Relaxed structures: P63/mmc TlInS2(0001) on P63/mmc BN(0001)

4 cells of TlInS2(0001) on 9 of BN(0001), with [1-210] along [11-20]; the film is strained by −2.3% and −2.3% in the plane and +1.7% along its normal. The learned potential PET-MAD placed the film on the substrate, for up to three pairs of terminations. DFT then relaxed up to 6 Å on each side of the interface, with the rest of the substrate held and the rest of the film rigid, and the same atoms of each slab alone.

The interface (54 B, 12 In, 54 N, 24 S and 12 Tl atoms), relaxed in r2SCAN+rVV10:
156
Lattice="7.5069 0 0 -3.7534 6.5011 0 0 0 56" pbc="T T F"
N 1.268 0.723 6.989
N 3.77 0.723 6.989
N 6.272 0.723 6.989
B 0.017 1.445 6.989
B 2.519 1.445 6.989
B 5.021 1.445 6.989
N 0.016 2.89 6.989
N 2.519 2.89 6.989
N 5.021 2.89 6.989
B -1.234 3.612 6.989
B 1.268 3.612 6.989
B 3.77 3.612 6.989
N -1.235 5.057 6.989
N 1.268 5.057 6.989
N 3.77 5.057 6.989
B -2.486 5.779 6.989
B 0.017 5.779 6.989
B 2.519 5.779 6.989
B 1.242 0.713 10.312
B 3.744 0.713 10.312
B 6.246 0.713 10.312
N -0.01 1.436 10.312
N 2.493 1.436 10.312
N 4.995 1.436 10.312
B -0.01 2.88 10.312
B 2.493 2.88 10.312
B 4.995 2.88 10.312
N -1.261 3.603 10.312
N 1.241 3.603 10.312
N 3.744 3.603 10.312
B -1.261 5.047 10.312
B 1.242 5.047 10.312
B 3.744 5.047 10.312
N -2.512 5.77 10.312
N -0.01 5.77 10.312
N 2.492 5.77 10.312
N 1.251 0.722 13.681
N 3.753 0.722 13.681
N 6.256 0.722 13.681
B 0 1.445 13.681
B 2.502 1.445 13.681
B 5.005 1.445 13.681
N 0 2.889 13.681
N 2.502 2.889 13.681
N 5.005 2.889 13.681
B -1.251 3.612 13.681
B 1.251 3.612 13.681
B 3.753 3.612 13.681
N -1.251 5.056 13.681
N 1.251 5.056 13.681
N 3.753 5.056 13.681
B -2.502 5.779 13.681
B 0 5.779 13.681
B 2.502 5.779 13.681
B 1.251 0.722 16.916
B 3.753 0.722 16.916
B 6.256 0.722 16.916
N 0 1.445 16.916
N 2.502 1.445 16.916
N 5.005 1.445 16.916
B 0 2.889 16.916
B 2.502 2.889 16.916
B 5.005 2.889 16.916
N -1.251 3.612 16.916
N 1.251 3.612 16.916
N 3.753 3.612 16.916
B -1.251 5.056 16.916
B 1.251 5.056 16.916
B 3.753 5.056 16.916
N -2.502 5.779 16.916
N 0 5.779 16.916
N 2.502 5.779 16.916
N 1.255 0.717 20.265
N 3.757 0.717 20.264
N 6.26 0.717 20.264
B 0.004 1.439 20.264
B 2.506 1.439 20.265
B 5.008 1.439 20.264
N 0.004 2.884 20.264
N 2.506 2.884 20.265
N 5.009 2.884 20.265
B -1.247 3.606 20.264
B 1.255 3.606 20.264
B 3.757 3.606 20.265
N -1.247 5.051 20.264
N 1.255 5.051 20.263
N 3.757 5.051 20.265
B -2.498 5.773 20.265
B 0.004 5.773 20.264
B 2.506 5.773 20.264
B 1.242 0.697 23.608
B 3.743 0.698 23.597
B 6.246 0.698 23.599
N -0.01 1.42 23.598
N 2.492 1.42 23.61
N 4.994 1.42 23.599
B -0.009 2.865 23.601
B 2.493 2.865 23.614
B 4.994 2.865 23.611
N -1.261 3.587 23.609
N 1.241 3.588 23.605
N 3.744 3.587 23.621
B -1.261 5.033 23.603
B 1.241 5.032 23.598
B 3.744 5.031 23.618
N -2.512 5.754 23.614
N -0.01 5.755 23.584
N 2.492 5.754 23.609
Tl 6.279 1.838 27.057
Tl 0.664 5.071 27.063
S 0.623 0.764 28.998
S 4.375 0.764 28.971
S -1.256 4.016 28.973
S 2.504 4.011 29.003
In 0.635 2.923 30.45
In 2.513 6.174 30.448
In 4.361 2.939 30.488
In -1.272 6.192 30.483
S 2.504 1.843 31.947
S 6.239 1.854 31.933
S 0.609 5.106 31.931
S 4.381 5.095 31.947
Tl 0.617 0.766 34.248
Tl 4.37 0.766 34.248
Tl -1.26 4.017 34.248
Tl 2.494 4.017 34.248
S 2.495 1.848 36.556
S 6.248 1.848 36.556
S 0.618 5.099 36.556
S 4.371 5.099 36.556
In 0.618 2.93 38.03
In 4.371 2.93 38.03
In -1.259 6.181 38.03
In 2.494 6.181 38.03
S 0.618 0.761 39.505
S 4.371 0.761 39.505
S -1.259 4.011 39.505
S 2.495 4.011 39.505
Tl 2.497 1.845 41.81
Tl 6.25 1.845 41.81
Tl 0.62 5.096 41.81
Tl 4.374 5.096 41.81
S 0.608 0.769 44.105
S 4.386 0.753 44.123
S -1.245 4.003 44.123
S 2.485 4.019 44.105
In 0.636 2.922 45.576
In 4.356 2.943 45.596
In -1.275 6.194 45.596
In 2.513 6.172 45.576
S 2.499 1.846 47.046
S 4.376 5.097 47.046
S 6.24 1.85 47.073
S 0.61 5.101 47.073
Tl 4.351 0.779 49.022
Tl -1.279 4.029 49.022

The strained slab of P63/mmc TlInS2(0001) alone (12 In, 24 S and 12 Tl atoms), relaxed in r2SCAN+rVV10:
48
Lattice="7.5069 0 0 -3.7534 6.5011 0 0 0 35.84" pbc="T T F"
Tl 6.292 1.821 6.947
Tl 0.662 5.072 6.947
S 0.62 0.762 8.897
S 4.376 0.76 8.861
S -1.254 4.011 8.861
S 2.496 4.013 8.897
In 0.633 2.922 10.345
In 2.51 6.172 10.345
In 4.359 2.938 10.374
In -1.272 6.188 10.374
S 2.505 1.841 11.837
S 6.235 1.854 11.825
S 0.605 5.105 11.825
S 4.381 5.092 11.837
Tl 0.616 0.763 14.137
Tl 4.37 0.763 14.137
Tl -1.261 4.014 14.137
Tl 2.493 4.014 14.137
S 2.494 1.846 16.445
S 6.247 1.846 16.445
S 0.617 5.096 16.445
S 4.37 5.096 16.445
In 0.617 2.928 17.919
In 4.37 2.928 17.919
In -1.26 6.178 17.919
In 2.494 6.178 17.919
S 0.617 0.758 19.394
S 4.37 0.758 19.394
S -1.26 4.009 19.394
S 2.494 4.009 19.394
Tl 2.496 1.842 21.7
Tl 6.25 1.842 21.7
Tl 0.619 5.093 21.7
Tl 4.373 5.093 21.7
S 4.385 0.75 24.013
S 0.608 0.766 23.995
S -1.245 4.001 24.013
S 2.484 4.017 23.995
In 0.636 2.919 25.466
In 4.355 2.941 25.486
In -1.275 6.191 25.486
In 2.512 6.17 25.466
S 2.499 1.843 26.936
S 4.375 5.094 26.936
S 6.24 1.848 26.963
S 0.609 5.098 26.963
Tl 4.35 0.776 28.912
Tl -1.28 4.027 28.912
